Relaxed surfaces of CaTcO3 (Pnma)

Miller indices refer to the conventional cell with roughly a = 5.5 Å, b = 7.7 Å, c = 5.4 Å. A slab's termination, or an adsorbate's site, needn't be the most stable one. Unless it was free, the lattice is the bulk crystal's, which may come from another functional.

A (010) slab with Tc2O8 beyond the crystal's formula (Ca4O20Tc6), relaxed in r2SCAN:
30
Lattice="5.3974 0 0 0 5.5595 0 0 0 26.6045" pbc="T T F"
O 4.909 0.053 7.8
O 3.187 2.833 7.8
O 1.26 1.463 9.307
O 1.439 4.242 9.307
Tc 2.691 2.624 9.364
Tc 0.007 5.404 9.364
O 3.879 1.25 9.942
O 4.217 4.03 9.942
Ca 5.37 2.505 11.349
Ca 2.726 5.285 11.35
O 0.402 0.123 11.358
O 2.296 2.903 11.358
O 3.759 1.11 13.011
O 4.337 3.89 13.011
Tc 0 0 13.302
Tc 2.699 2.78 13.302
O 1.061 1.67 13.594
O 1.638 4.45 13.593
O 3.101 2.656 15.246
O 4.995 5.436 15.246
Ca 2.672 0.275 15.255
Ca 0.027 3.054 15.255
O 1.18 1.53 16.662
O 1.519 4.309 16.662
Tc 5.39 0.155 17.241
Tc 2.706 2.935 17.241
O 3.959 1.317 17.298
O 4.138 4.097 17.298
O 2.21 2.727 18.805
O 0.489 5.507 18.805

A (010) slab with O8 beyond the crystal's formula (Ca12O44Tc12, net moment 1.2 μB), relaxed in r2SCAN:
68
Lattice="5.5595 0 0 0 10.7948 0 0 0 30.466" pbc="T T F"
O 2.71 7.849 7.509
O 5.502 0.214 7.554
Tc 2.751 8.072 9.15
Tc 5.524 0.028 9.202
O 4.281 9.286 9.317
O 1.534 9.594 9.316
O 4.143 1.019 9.803
O 1.064 1.321 9.821
O 3.848 6.779 9.791
O 1.378 7.082 9.796
Ca 2.522 0.07 11.138
Ca 5.314 8.002 11.122
Ca 5.214 2.532 11.219
Ca 2.45 5.573 11.195
O 2.953 3.316 11.54
O 0.186 4.798 11.531
O 2.931 8.619 11.535
O 0.15 10.23 11.488
O 3.92 1.119 12.886
O 1.168 6.979 12.896
O 1.17 1.608 12.962
O 3.958 6.473 12.963
Tc 2.76 2.712 13.254
Tc 5.544 5.366 13.255
Tc 2.77 8.104 13.297
Tc 5.552 10.779 13.286
O 4.355 3.796 13.748
O 1.565 4.289 13.757
O 4.355 9.22 13.754
O 1.587 9.647 13.757
O 2.677 2.256 15.231
Ca 0.282 2.79 15.238
Ca 3.062 5.306 15.228
O 5.457 5.84 15.235
O 2.653 7.6 15.212
Ca 0.273 8.161 15.239
Ca 3.053 10.73 15.227
O 5.433 0.496 15.254
O 4.345 3.807 16.709
O 1.575 4.3 16.718
O 4.366 9.244 16.709
O 1.575 9.671 16.712
Tc 2.764 2.73 17.211
Tc 5.539 5.384 17.212
Tc 2.772 8.112 17.18
Tc 5.55 10.787 17.169
O 1.179 1.623 17.503
O 3.95 6.488 17.504
O 3.948 1.117 17.57
O 1.141 6.977 17.58
O 2.965 3.298 18.935
O 0.173 4.78 18.926
O 0.151 10.272 18.931
O 2.93 8.661 18.978
Ca 2.435 5.564 19.247
Ca 2.535 0.094 19.344
Ca 5.23 2.523 19.271
Ca 5.302 8.026 19.328
O 3.843 6.775 20.645
O 4.158 1.014 20.67
O 1.068 1.317 20.675
O 1.363 7.077 20.663
O 1.502 9.605 21.149
O 4.313 9.296 21.15
Tc 5.53 0.024 21.316
Tc 2.744 8.068 21.264
O 2.723 7.882 22.912
O 5.49 0.248 22.957

A (010) slab with Tc12O32 beyond the crystal's formula (Ca8O56Tc20), relaxed in r2SCAN:
84
Lattice="5.5595 0 0 0 10.7948 0 0 0 31.2019" pbc="T T F"
O 0.025 6.447 7.42
O 2.805 7.038 7.431
O 4.222 3.991 7.581
O 1.519 4.066 7.568
O 4.299 9.421 7.569
O 1.441 9.495 7.582
O 4.185 1.308 8.008
O 1.405 1.384 8.006
Tc 0.048 0.12 8.111
Tc 2.828 2.572 8.111
Tc 0.069 4.91 8.09
Tc 2.849 8.578 8.093
O 0.074 4.975 9.829
O 2.854 8.521 9.832
O 2.836 3.058 9.851
O 0.057 10.432 9.852
O 4.082 1.246 11.559
O 1.302 1.451 11.56
O 4.084 6.641 11.558
O 1.305 6.852 11.558
Tc 0.021 0.032 11.715
Tc 2.801 2.665 11.713
Tc 0.02 5.448 11.763
Tc 2.799 8.046 11.765
O 4.285 3.944 12.117
O 1.503 4.16 12.117
O 4.283 9.332 12.119
O 1.506 9.549 12.119
Ca 0.227 2.747 13.593
Ca 3.01 5.315 13.615
Ca 0.231 8.184 13.622
Ca 3.007 10.74 13.6
O 5.444 0.448 13.678
O 2.666 2.244 13.677
O 5.441 5.873 13.681
O 2.661 7.625 13.681
O 4.423 3.785 15.24
O 1.642 4.312 15.248
O 1.642 9.706 15.248
O 4.42 9.183 15.257
Tc 0 0 15.601
Tc 2.779 2.698 15.591
Tc 0 5.397 15.601
Tc 2.78 8.097 15.611
O 1.14 1.612 15.945
O 3.918 1.089 15.954
O 3.918 6.482 15.953
O 1.136 7.009 15.962
O 2.898 3.169 17.52
O 0.118 4.921 17.521
O 2.894 8.551 17.525
O 0.115 10.346 17.524
Ca 2.552 0.055 17.602
Ca 5.328 2.611 17.58
Ca 2.549 5.48 17.587
Ca 5.333 8.048 17.609
O 4.054 1.246 19.083
O 1.277 1.462 19.083
O 4.056 6.635 19.085
O 1.274 6.851 19.085
Tc 2.76 2.749 19.436
Tc 5.539 5.347 19.439
Tc 2.758 8.13 19.489
Tc 5.539 10.762 19.487
O 4.255 3.943 19.644
O 1.475 4.154 19.644
O 4.257 9.344 19.642
O 1.477 9.548 19.643
O 5.503 0.362 21.35
O 2.706 2.274 21.37
O 5.486 5.82 21.373
O 2.723 7.737 21.35
Tc 2.711 2.217 23.109
Tc 5.49 5.885 23.112
Tc 2.732 8.223 23.091
Tc 5.511 10.675 23.091
O 4.154 9.411 23.196
O 1.375 9.487 23.194
O 4.118 1.3 23.62
O 1.261 1.374 23.633
O 4.041 6.729 23.634
O 1.337 6.804 23.621
O 2.754 3.757 23.771
O 5.534 4.348 23.782

A (010) slab with Ca2O2 beyond the crystal's formula (Ca8O20Tc6), relaxed in r2SCAN:
34
Lattice="5.3974 0 0 0 5.5595 0 0 0 26.6045" pbc="T T F"
O 3.103 2.596 7.475
O 4.994 5.377 7.475
Ca 2.805 0.32 7.695
Ca 5.291 3.1 7.696
O 1.065 1.653 9.052
O 1.634 4.433 9.052
Tc 2.683 2.779 9.401
Tc 0.016 5.558 9.401
O 3.75 1.09 9.751
O 4.346 3.87 9.752
O 0.488 0.151 11.371
Ca 5.334 2.472 11.389
O 2.211 2.931 11.371
Ca 2.762 5.251 11.388
O 3.778 1.131 12.93
O 4.318 3.91 12.93
Tc 0 0 13.302
Tc 2.699 2.78 13.302
O 1.079 1.649 13.674
O 1.62 4.429 13.674
Ca 2.635 0.308 15.216
O 3.186 2.629 15.233
Ca 0.063 3.088 15.216
O 4.909 5.409 15.233
O 1.051 1.69 16.853
O 1.647 4.47 16.854
Tc 5.381 0.001 17.204
Tc 2.714 2.781 17.204
O 3.763 1.127 17.552
O 4.333 3.906 17.553
Ca 0.106 2.46 18.909
Ca 2.592 5.239 18.909
O 0.403 0.183 19.13
O 2.295 2.964 19.129

A (010) slab with Ca2O4 beyond the crystal's formula (Ca12O34Tc10), relaxed in r2SCAN:
56
Lattice="7.7485 0 0 0.2292 7.7451 0 0 0 27.3404" pbc="T T F"
O 1.218 6.254 7.476
O 0.721 1.555 7.835
Tc 0.447 7.661 8.112
O 6.417 7.559 8.319
O 4.235 3.853 9.727
Ca 2.044 5.395 9.716
O 3.649 0.536 9.824
Ca 5.488 1.852 9.832
O 7.685 4.513 9.833
Ca 5.75 5.713 9.84
O 0.912 7.484 9.884
Ca 1.874 1.859 9.977
O 7.43 2.033 11.219
O 3.617 5.944 11.345
O 2.027 3.636 11.375
O 6.048 7.459 11.362
Tc 3.859 0.103 11.709
Tc 3.969 4.006 11.695
Tc 7.829 4 11.699
Tc 7.727 0.107 11.79
O 4.312 2.048 12.03
O 5.894 4.373 12.032
O 1.917 0.529 12.119
O 0.492 5.913 12.189
O 7.22 0.429 13.671
Ca 2.236 2.257 13.671
Ca 5.948 2.371 13.671
O 0.271 3.466 13.671
O 3.583 4.217 13.671
Ca 6.203 6.058 13.671
Ca 2.307 6.153 13.671
O 4.331 7.404 13.671
O 1.917 0.529 15.223
O 0.492 5.913 15.154
O 4.312 2.048 15.312
O 5.894 4.373 15.31
Tc 3.859 0.103 15.634
Tc 7.727 0.107 15.552
Tc 3.969 4.006 15.648
Tc 7.829 4 15.644
O 2.027 3.636 15.967
O 3.617 5.944 15.997
O 6.048 7.459 15.98
O 7.43 2.033 16.124
Ca 1.874 1.858 17.365
O 3.649 0.536 17.519
Ca 5.488 1.852 17.511
O 7.685 4.513 17.51
Ca 5.75 5.713 17.503
O 0.912 7.484 17.458
O 4.235 3.853 17.615
Ca 2.044 5.395 17.627
O 6.417 7.559 19.023
Tc 0.447 7.661 19.23
O 0.721 1.556 19.508
O 1.218 6.254 19.867

A (010) slab with Ca2O4 beyond the crystal's formula (Ca14O40Tc12), relaxed in r2SCAN:
66
Lattice="5.3974 0 0 0 11.1189 0 0 0 26.6045" pbc="T T F"
O 3.099 2.508 7.504
O 4.992 10.844 7.508
O 5.051 5.544 7.597
O 3.095 8.447 7.616
Ca 2.792 0.233 7.723
Ca 5.232 3.155 7.686
Ca 5.337 8.587 7.739
O 1.011 1.656 9.028
O 1.602 9.975 9.14
O 1.517 4.406 9.183
O 1.098 7.266 9.214
Tc 2.637 2.794 9.374
Tc 0.012 5.579 9.351
Tc 2.689 8.298 9.396
Tc 5.383 11.116 9.418
O 4.3 3.899 9.721
O 3.715 1.102 9.759
O 3.878 6.729 9.836
O 4.298 9.438 9.824
Ca 2.76 5.269 11.33
O 0.465 0.18 11.379
Ca 5.315 2.504 11.355
O 2.218 2.928 11.374
O 0.453 5.676 11.366
Ca 5.354 8.03 11.405
O 2.27 8.455 11.36
Ca 2.745 10.816 11.395
O 3.78 6.681 12.942
O 4.324 9.47 12.94
O 3.767 1.132 12.962
O 4.318 3.906 12.958
Tc 0 0 13.302
Tc 2.677 2.786 13.291
Tc 0 5.559 13.302
Tc 2.721 8.333 13.313
O 1.08 7.213 13.646
O 1.63 9.987 13.643
O 1.074 1.649 13.665
O 1.617 4.438 13.662
Ca 2.652 0.303 15.21
O 3.127 2.664 15.245
Ca 0.043 3.089 15.2
O 4.945 5.443 15.239
O 3.179 8.191 15.231
Ca 0.083 8.615 15.249
O 4.932 10.939 15.226
Ca 2.638 5.85 15.274
O 1.1 1.681 16.78
O 1.519 4.39 16.768
O 1.682 10.017 16.845
O 1.097 7.22 16.883
Tc 0.015 0.002 17.186
Tc 2.708 2.821 17.209
Tc 2.76 8.325 17.231
Tc 5.386 5.539 17.253
O 4.299 3.853 17.391
O 3.881 6.713 17.421
O 3.795 1.144 17.465
O 4.387 9.463 17.577
Ca 0.061 2.532 18.866
Ca 0.166 7.964 18.919
Ca 2.605 10.886 18.881
O 2.302 2.672 18.988
O 0.347 5.575 19.007
O 0.405 0.275 19.096
O 2.298 8.611 19.101

A (010) slab with O4 beyond the crystal's formula (Ca12O40Tc12), relaxed in r2SCAN:
64
Lattice="5.5595 0 0 0 10.7948 0 0 0 26.6045" pbc="T T F"
O 5.373 5.823 7.55
O 2.592 7.649 7.541
Ca 3.091 5.492 7.732
Ca 0.311 7.981 7.727
O 5.429 0.623 7.775
O 2.646 2.104 7.764
O 1.545 9.69 9.146
O 4.327 3.794 9.162
O 1.721 4.292 9.185
O 4.5 9.199 9.167
Tc 0.034 0.047 9.339
Tc 2.813 2.641 9.341
Tc 0.013 5.321 9.403
Tc 2.793 8.162 9.392
O 3.921 6.511 9.768
O 1.14 6.978 9.767
O 4.01 1.162 9.953
O 1.242 1.538 9.956
O 0.113 10.379 11.345
Ca 2.51 0.072 11.39
Ca 5.284 2.623 11.392
O 2.901 3.128 11.366
O 0.133 4.916 11.387
Ca 2.498 5.443 11.364
Ca 5.279 8.047 11.358
O 2.911 8.567 11.369
O 3.91 6.478 12.944
O 1.135 7.016 12.947
O 3.907 1.077 13.001
O 1.121 1.622 12.996
Tc 0 0 13.302
Tc 2.773 2.692 13.315
Tc 0 5.397 13.302
Tc 2.786 8.103 13.29
O 4.438 9.173 13.608
O 1.652 9.718 13.603
O 4.424 3.779 13.657
O 1.649 4.317 13.661
O 2.648 2.227 15.235
Ca 0.281 2.748 15.246
Ca 3.062 5.352 15.241
O 5.426 5.878 15.218
O 2.658 7.666 15.238
Ca 0.275 8.171 15.212
Ca 3.05 10.723 15.215
O 5.446 0.416 15.26
O 4.318 9.257 16.649
O 1.55 9.633 16.652
O 4.42 3.817 16.837
O 1.639 4.284 16.837
Tc 2.767 2.633 17.212
Tc 5.547 5.474 17.201
Tc 2.747 8.154 17.263
Tc 5.525 10.748 17.265
O 1.06 1.596 17.437
O 3.838 6.503 17.42
O 1.233 7 17.443
O 4.015 1.104 17.459
O 2.913 8.691 18.841
O 0.131 10.172 18.83
Ca 5.249 2.814 18.877
Ca 2.468 5.303 18.873
O 2.968 3.146 19.064
O 0.187 4.972 19.055

A (010) slab with O6 beyond the crystal's formula (Ca12O42Tc12), relaxed in r2SCAN:
66
Lattice="5.5595 0 0 0 10.7948 0 0 0 30.466" pbc="T T F"
O 4.987 5.74 7.243
O 2.407 3.295 8.097
Tc 5.328 5.464 8.853
O 1.432 5.815 9.121
O 4.854 3.835 9.235
Tc 2.822 2.613 9.576
O 3.95 1.28 9.785
O 4.374 6.578 9.803
O 1.377 1.691 10.051
Ca 2.503 5.851 11.234
O 2.975 3.487 11.297
Ca 2.483 10.762 11.319
Ca 5.339 2.587 11.375
Ca 5.188 8.233 11.428
O 2.907 8.519 11.368
O 0.343 4.872 11.545
O 0.186 10.373 11.463
O 1.142 7.065 12.826
O 3.914 1.181 12.902
O 3.98 6.509 12.922
O 1.161 1.705 13.016
Tc 0.025 0.071 13.283
Tc 2.793 2.797 13.316
Tc 0.021 5.442 13.259
Tc 2.775 8.163 13.277
O 4.429 3.853 13.685
O 4.437 9.241 13.651
O 1.662 9.762 13.678
O 1.637 4.375 13.796
Ca 0.32 2.818 15.236
O 5.469 5.931 15.162
O 2.638 7.67 15.214
Ca 0.312 8.245 15.248
Ca 3.112 10.758 15.214
O 5.457 0.526 15.308
O 2.687 2.248 15.265
Ca 3.108 5.414 15.265
O 4.44 3.83 16.811
O 1.67 4.357 16.789
O 4.421 9.274 16.761
O 1.653 9.807 16.764
Tc 0.003 0.074 17.231
Tc 2.798 2.786 17.188
Tc 0.024 5.448 17.157
Tc 2.791 8.171 17.163
O 3.919 6.534 17.484
O 1.12 7.102 17.516
O 3.97 1.155 17.587
O 1.171 1.689 17.609
O 0.215 10.222 18.934
O 0.177 5.03 19.001
Ca 5.219 8.035 19.083
O 2.973 8.517 19.068
Ca 2.507 10.735 19.145
Ca 5.331 2.757 19.163
O 2.899 3.469 19.215
Ca 2.403 5.795 19.158
O 3.888 1.397 20.462
O 1.259 1.488 20.637
O 0.936 6.893 20.843
Tc 2.611 2.577 20.888
O 3.91 5.815 20.975
O 0.693 4.037 21.292
Tc 5.532 5.606 21.533
O 3.135 3.249 22.336
O 5.512 5.869 23.182
